Relaxed crystal structures

AgI (P3m1), relaxed in r2SCAN+rVV10:
{"group": "P3m1", "cell": {"a": 4.449, "c": 7.357}, "sites": [["I", "1a", 0, 0, 0], ["Ag", "1c", "2/3", "1/3", 0.1768], ["I", "1b", "1/3", "2/3", 0.4538], ["Ag", "1a", 0, 0, 0.6262]]}

Ag3AuI4 (P-43m), relaxed in r2SCAN+rVV10:
{"group": "P-43m", "cell": {"a": 6.488}, "sites": [["Au", "1a", 0, 0, 0], ["Ag", "3c", 0, 0.5, 0.5], ["I", "4e", 0.2478, 0.2478, 0.2478]]}
